Relaxed structures from a DFT study of cyclo[CCCH2CHCHCHCH2CH] adsorbed on Rh(211)

They can include metastable forms and reference structures, such as a clean host or a free molecule. Learned potentials proposed many of the starting structures, and made any amorphous part.

A slab (C8H8Rh72), relaxed in rev-vdW-DF2 with the first 36 atoms held:
88
Lattice="10.4379 0 0 -2.0876 10.227 0 0 0 25" pbc="T T F"
Rh 9.394 0.852 6
Rh 7.307 2.557 6
Rh 5.219 4.261 6
Rh 3.131 5.966 6
Rh 1.044 7.67 6
Rh -1.044 9.375 6
Rh 3.479 0 6.778
Rh 1.392 1.704 6.778
Rh -0.696 3.409 6.778
Rh 7.654 5.114 6.778
Rh 5.567 6.818 6.778
Rh 3.479 8.523 6.778
Rh 5.915 0.852 7.556
Rh 3.827 2.557 7.556
Rh 1.74 4.261 7.556
Rh -0.348 5.966 7.556
Rh 8.002 7.67 7.556
Rh 5.915 9.375 7.556
Rh 0 0 8.334
Rh 8.35 1.704 8.334
Rh 6.263 3.409 8.334
Rh 4.175 5.114 8.334
Rh 2.088 6.818 8.334
Rh 0 8.523 8.334
Rh 2.436 0.852 9.112
Rh 0.348 2.557 9.112
Rh 8.698 4.261 9.112
Rh 6.611 5.966 9.112
Rh 4.523 7.67 9.112
Rh 2.436 9.375 9.112
Rh 6.959 0 9.89
Rh 4.871 1.704 9.89
Rh 2.783 3.409 9.89
Rh 0.696 5.114 9.89
Rh -1.392 6.818 9.89
Rh 6.959 8.523 9.89
Rh 9.369 0.845 10.63
Rh 7.29 2.551 10.641
Rh 5.214 4.256 10.647
Rh 3.124 5.948 10.649
Rh 1.039 7.654 10.65
Rh -1.053 9.355 10.645
Rh 1.376 1.676 11.403
Rh 9.727 3.39 11.399
Rh 7.638 5.099 11.409
Rh 5.554 6.793 11.408
Rh 3.47 8.502 11.405
Rh 1.365 10.201 11.421
Rh 5.92 0.855 12.177
Rh 3.817 2.537 12.185
Rh 1.743 4.266 12.178
Rh -0.35 5.991 12.193
Rh 8 7.649 12.208
Rh 5.933 9.366 12.189
Rh 10.423 0.041 12.983
Rh 8.346 1.725 13.001
Rh 6.252 3.396 13.034
Rh 4.166 5.111 13.041
Rh 2.099 6.83 13.018
Rh 0.005 8.518 13.13
Rh 0.349 2.583 13.704
Rh 8.688 4.244 13.696
Rh 6.578 5.938 13.701
Rh 4.552 7.662 13.711
Rh 2.486 9.362 13.707
Rh 2.427 0.815 13.879
Rh 4.859 1.653 14.423
Rh 2.758 3.361 14.417
Rh 0.687 5.064 14.405
Rh 4.85 10.206 14.416
Rh 9.044 6.718 14.492
Rh 6.973 8.537 14.604
C -1.72 9.954 14.919
C -0.42 9.387 14.963
H 9.167 0.863 15.776
C 7.663 10.165 15.863
H 1.214 8.524 16.07
C 0.13 8.681 16.191
C -0.522 7.309 16.376
C 8.534 7.017 16.595
H 0.176 6.541 16.733
C 7.409 7.938 16.651
H 8.317 5.989 16.914
H 6.476 7.455 16.965
H -0.001 9.32 17.086
C 7.589 9.37 17.151
H 6.691 9.681 17.704
H 8.455 9.505 17.822

A slab (C8H8Rh72), relaxed in rev-vdW-DF2 with the first 36 atoms held:
88
Lattice="10.4379 0 0 -2.0876 10.227 0 0 0 25" pbc="T T F"
Rh 9.394 0.852 6
Rh 7.307 2.557 6
Rh 5.219 4.261 6
Rh 3.131 5.966 6
Rh 1.044 7.67 6
Rh -1.044 9.375 6
Rh 3.479 0 6.778
Rh 1.392 1.704 6.778
Rh -0.696 3.409 6.778
Rh 7.654 5.114 6.778
Rh 5.567 6.818 6.778
Rh 3.479 8.523 6.778
Rh 5.915 0.852 7.556
Rh 3.827 2.557 7.556
Rh 1.74 4.261 7.556
Rh -0.348 5.966 7.556
Rh 8.002 7.67 7.556
Rh 5.915 9.375 7.556
Rh 0 0 8.334
Rh 8.35 1.704 8.334
Rh 6.263 3.409 8.334
Rh 4.175 5.114 8.334
Rh 2.088 6.818 8.334
Rh 0 8.523 8.334
Rh 2.436 0.852 9.112
Rh 0.348 2.557 9.112
Rh 8.698 4.261 9.112
Rh 6.611 5.966 9.112
Rh 4.523 7.67 9.112
Rh 2.436 9.375 9.112
Rh 6.959 0 9.89
Rh 4.871 1.704 9.89
Rh 2.783 3.409 9.89
Rh 0.696 5.114 9.89
Rh -1.392 6.818 9.89
Rh 6.959 8.523 9.89
Rh 9.391 0.853 10.642
Rh 7.297 2.541 10.647
Rh 3.125 5.948 10.646
Rh 1.03 7.658 10.639
Rh -1.052 9.377 10.643
Rh 5.208 4.251 10.65
Rh 1.375 1.691 11.393
Rh 9.719 3.392 11.403
Rh 7.631 5.103 11.421
Rh 5.554 6.8 11.414
Rh 3.472 8.502 11.412
Rh 1.368 10.203 11.402
Rh 5.9 0.862 12.201
Rh 3.836 2.555 12.179
Rh 1.746 4.247 12.209
Rh -0.338 5.959 12.197
Rh 7.997 7.675 12.172
Rh 5.911 9.372 12.171
Rh 2.054 6.856 12.933
Rh 6.286 3.376 12.976
Rh -0.019 8.525 13.04
Rh 8.332 10.217 13.036
Rh 8.346 1.703 13.05
Rh 4.171 5.058 13.101
Rh 2.397 0.814 13.678
Rh 0.292 2.544 13.689
Rh 8.719 4.272 13.709
Rh 2.419 9.382 13.705
Rh 6.582 5.96 13.822
Rh 4.445 7.665 13.807
Rh 9.004 6.783 14.421
Rh 6.924 8.506 14.419
Rh 4.837 10.174 14.417
Rh 4.859 1.738 14.462
Rh 2.636 3.26 14.484
Rh 0.859 5.213 14.493
C 5.068 5.309 15.039
C 3.867 6.058 14.96
C 2.579 5.941 15.69
H 2.171 6.937 15.929
H 6.689 4.31 16.005
C 5.596 4.379 16.129
C 5.081 2.949 16.225
C 3.695 2.642 16.472
C 2.557 3.52 16.566
H 5.793 2.293 16.749
H 3.496 1.608 16.777
H 1.66 3.005 16.929
C 2.569 5.006 16.911
H 5.436 4.887 17.101
H 1.648 5.214 17.479
H 3.406 5.261 17.589

A slab (C8H8Rh72), relaxed in rev-vdW-DF2 with the first 36 atoms held:
88
Lattice="10.4379 0 0 -2.0876 10.227 0 0 0 25" pbc="T T F"
Rh 9.394 0.852 6
Rh 7.307 2.557 6
Rh 5.219 4.261 6
Rh 3.131 5.966 6
Rh 1.044 7.67 6
Rh -1.044 9.375 6
Rh 3.479 0 6.778
Rh 1.392 1.704 6.778
Rh -0.696 3.409 6.778
Rh 7.654 5.114 6.778
Rh 5.567 6.818 6.778
Rh 3.479 8.523 6.778
Rh 5.915 0.852 7.556
Rh 3.827 2.557 7.556
Rh 1.74 4.261 7.556
Rh -0.348 5.966 7.556
Rh 8.002 7.67 7.556
Rh 5.915 9.375 7.556
Rh 0 0 8.334
Rh 8.35 1.704 8.334
Rh 6.263 3.409 8.334
Rh 4.175 5.114 8.334
Rh 2.088 6.818 8.334
Rh 0 8.523 8.334
Rh 2.436 0.852 9.112
Rh 0.348 2.557 9.112
Rh 8.698 4.261 9.112
Rh 6.611 5.966 9.112
Rh 4.523 7.67 9.112
Rh 2.436 9.375 9.112
Rh 6.959 0 9.89
Rh 4.871 1.704 9.89
Rh 2.783 3.409 9.89
Rh 0.696 5.114 9.89
Rh -1.392 6.818 9.89
Rh 6.959 8.523 9.89
Rh 9.379 0.844 10.65
Rh 7.291 2.546 10.649
Rh 5.215 4.255 10.647
Rh 3.129 5.948 10.641
Rh 1.041 7.644 10.63
Rh -1.062 9.362 10.644
Rh 1.371 1.673 11.421
Rh 9.724 3.396 11.405
Rh 7.633 5.096 11.408
Rh 5.556 6.799 11.409
Rh 3.464 8.504 11.399
Rh 1.367 10.205 11.403
Rh 5.918 0.857 12.178
Rh 3.809 2.542 12.185
Rh 1.742 4.267 12.177
Rh -0.361 5.982 12.189
Rh 7.982 7.664 12.208
Rh 5.939 9.378 12.193
Rh 8.36 1.718 13.018
Rh 6.262 3.399 13.04
Rh 4.165 5.101 13.034
Rh 2.108 6.818 13.001
Rh 0.042 8.515 12.984
Rh 10.432 0.004 13.129
Rh 0.326 2.604 13.707
Rh 8.685 4.289 13.711
Rh 6.59 5.928 13.7
Rh 4.508 7.656 13.696
Rh 2.461 9.381 13.703
Rh 2.401 0.836 13.88
Rh 4.829 1.669 14.417
Rh 2.735 3.387 14.424
Rh 0.68 5.089 14.416
Rh 4.824 10.208 14.405
Rh 6.861 8.5 14.492
Rh -1.379 6.836 14.603
C -0.342 8.835 14.919
C -1.16 9.991 14.964
H 1.099 7.456 15.775
C 0.076 7.841 15.862
H 10.183 1.19 16.063
C 0.123 0.163 16.19
C 7.262 9.472 16.377
C 7.255 8.06 16.595
C 8.383 7.143 16.651
H 6.369 10 16.735
H 6.292 7.64 16.912
H 8.098 6.133 16.964
H 0.774 0.171 17.086
C -0.689 7.609 17.149
H -0.204 6.797 17.709
H -0.735 8.489 17.815

A slab (C8H8Rh72), relaxed in rev-vdW-DF2 with the first 36 atoms held:
88
Lattice="10.4379 0 0 -2.0876 10.227 0 0 0 25" pbc="T T F"
Rh 9.394 0.852 6
Rh 7.307 2.557 6
Rh 5.219 4.261 6
Rh 3.131 5.966 6
Rh 1.044 7.67 6
Rh -1.044 9.375 6
Rh 3.479 0 6.778
Rh 1.392 1.704 6.778
Rh -0.696 3.409 6.778
Rh 7.654 5.114 6.778
Rh 5.567 6.818 6.778
Rh 3.479 8.523 6.778
Rh 5.915 0.852 7.556
Rh 3.827 2.557 7.556
Rh 1.74 4.261 7.556
Rh -0.348 5.966 7.556
Rh 8.002 7.67 7.556
Rh 5.915 9.375 7.556
Rh 0 0 8.334
Rh 8.35 1.704 8.334
Rh 6.263 3.409 8.334
Rh 4.175 5.114 8.334
Rh 2.088 6.818 8.334
Rh 0 8.523 8.334
Rh 2.436 0.852 9.112
Rh 0.348 2.557 9.112
Rh 8.698 4.261 9.112
Rh 6.611 5.966 9.112
Rh 4.523 7.67 9.112
Rh 2.436 9.375 9.112
Rh 6.959 0 9.89
Rh 4.871 1.704 9.89
Rh 2.783 3.409 9.89
Rh 0.696 5.114 9.89
Rh -1.392 6.818 9.89
Rh 6.959 8.523 9.89
Rh 9.383 0.847 10.643
Rh 7.295 2.55 10.646
Rh -1.053 9.36 10.649
Rh 5.211 4.255 10.657
Rh 3.126 5.955 10.656
Rh 1.034 7.653 10.655
Rh 1.372 1.68 11.415
Rh 9.736 3.377 11.419
Rh 7.644 5.089 11.395
Rh 5.548 6.791 11.409
Rh 3.464 8.504 11.407
Rh 1.371 10.199 11.388
Rh 5.911 0.859 12.167
Rh 3.805 2.559 12.189
Rh 1.749 4.239 12.202
Rh -0.331 5.967 12.188
Rh 8.003 7.655 12.177
Rh 5.919 9.365 12.174
Rh 10.402 0.045 13.04
Rh 8.329 1.718 13.007
Rh 6.253 3.421 13.028
Rh 2.089 6.805 13.023
Rh 4.155 5.094 13.055
Rh -0.012 8.51 13.115
Rh 2.519 0.816 13.73
Rh 8.671 4.271 13.693
Rh 6.601 5.948 13.71
Rh 4.522 7.65 13.708
Rh 2.492 9.331 13.7
Rh 0.303 2.567 13.781
Rh 4.94 1.69 14.405
Rh 0.657 5.12 14.418
Rh 9.002 6.74 14.444
Rh 6.992 8.499 14.433
Rh 4.859 10.19 14.406
Rh 2.739 3.269 14.572
C -0.559 9.452 14.895
C -1.944 9.788 15.048
C 0.598 9.98 15.584
H 1.429 9.242 15.651
C -0.045 2.047 15.82
H 9.495 2.638 16.045
C 10.128 0.557 16.109
H 9.03 0.466 16.208
C 1.155 2.75 16.246
C 2.462 2.244 16.497
H 0.967 3.774 16.605
C 2.793 0.767 16.727
H 3.851 0.734 17.039
H 0.115 0.27 17.089
H 3.071 2.895 17.137
H 2.217 0.408 17.605

A slab (C8H8Rh72), relaxed in rev-vdW-DF2 with the first 36 atoms held:
88
Lattice="10.4379 0 0 -2.0876 10.227 0 0 0 25" pbc="T T F"
Rh 9.394 0.852 6
Rh 7.307 2.557 6
Rh 5.219 4.261 6
Rh 3.131 5.966 6
Rh 1.044 7.67 6
Rh -1.044 9.375 6
Rh 3.479 0 6.778
Rh 1.392 1.704 6.778
Rh -0.696 3.409 6.778
Rh 7.654 5.114 6.778
Rh 5.567 6.818 6.778
Rh 3.479 8.523 6.778
Rh 5.915 0.852 7.556
Rh 3.827 2.557 7.556
Rh 1.74 4.261 7.556
Rh -0.348 5.966 7.556
Rh 8.002 7.67 7.556
Rh 5.915 9.375 7.556
Rh 0 0 8.334
Rh 8.35 1.704 8.334
Rh 6.263 3.409 8.334
Rh 4.175 5.114 8.334
Rh 2.088 6.818 8.334
Rh 0 8.523 8.334
Rh 2.436 0.852 9.112
Rh 0.348 2.557 9.112
Rh 8.698 4.261 9.112
Rh 6.611 5.966 9.112
Rh 4.523 7.67 9.112
Rh 2.436 9.375 9.112
Rh 6.959 0 9.89
Rh 4.871 1.704 9.89
Rh 2.783 3.409 9.89
Rh 0.696 5.114 9.89
Rh -1.392 6.818 9.89
Rh 6.959 8.523 9.89
Rh 3.136 5.965 10.648
Rh 9.39 0.835 10.669
Rh 7.294 2.549 10.655
Rh 5.203 4.245 10.663
Rh 1.039 7.658 10.652
Rh -1.061 9.362 10.671
Rh 1.376 1.685 11.38
Rh 9.716 3.399 11.369
Rh 7.638 5.085 11.41
Rh 5.563 6.795 11.397
Rh 3.468 8.501 11.392
Rh 1.372 10.2 11.386
Rh 5.916 0.853 12.185
Rh 3.81 2.567 12.21
Rh 1.761 4.276 12.186
Rh -0.352 5.939 12.198
Rh 8.01 7.678 12.195
Rh 5.922 9.366 12.192
Rh 6.238 3.408 13.021
Rh 4.161 5.11 13.035
Rh 2.087 6.804 13.026
Rh 0.002 8.499 13.039
Rh 8.329 1.68 13.081
Rh 0.013 0.001 13.295
Rh 0.368 2.607 13.626
Rh 2.503 0.776 13.663
Rh 6.599 5.943 13.7
Rh 4.502 7.638 13.691
Rh 2.442 9.334 13.694
Rh 8.646 4.258 13.809
Rh 4.861 1.632 14.417
Rh 8.988 6.796 14.426
Rh 4.814 10.136 14.438
Rh 2.686 3.243 14.541
Rh 0.657 5.079 14.46
Rh 6.875 8.424 14.458
C 9.174 1.955 14.909
C -0.097 1.165 15.027
C 8.658 3.113 15.628
H 7.585 3.042 15.86
H 1.403 0.156 16.177
C 0.846 1.107 16.221
C 1.89 2.238 16.342
C 0.39 4.383 16.434
C 1.639 3.633 16.521
C 9.461 3.767 16.752
H 2.793 1.882 16.852
H 0.5 5.357 16.938
H 2.466 4.189 16.981
H 8.828 4.58 17.141
H 0.25 1.069 17.155
H 9.569 3.041 17.586
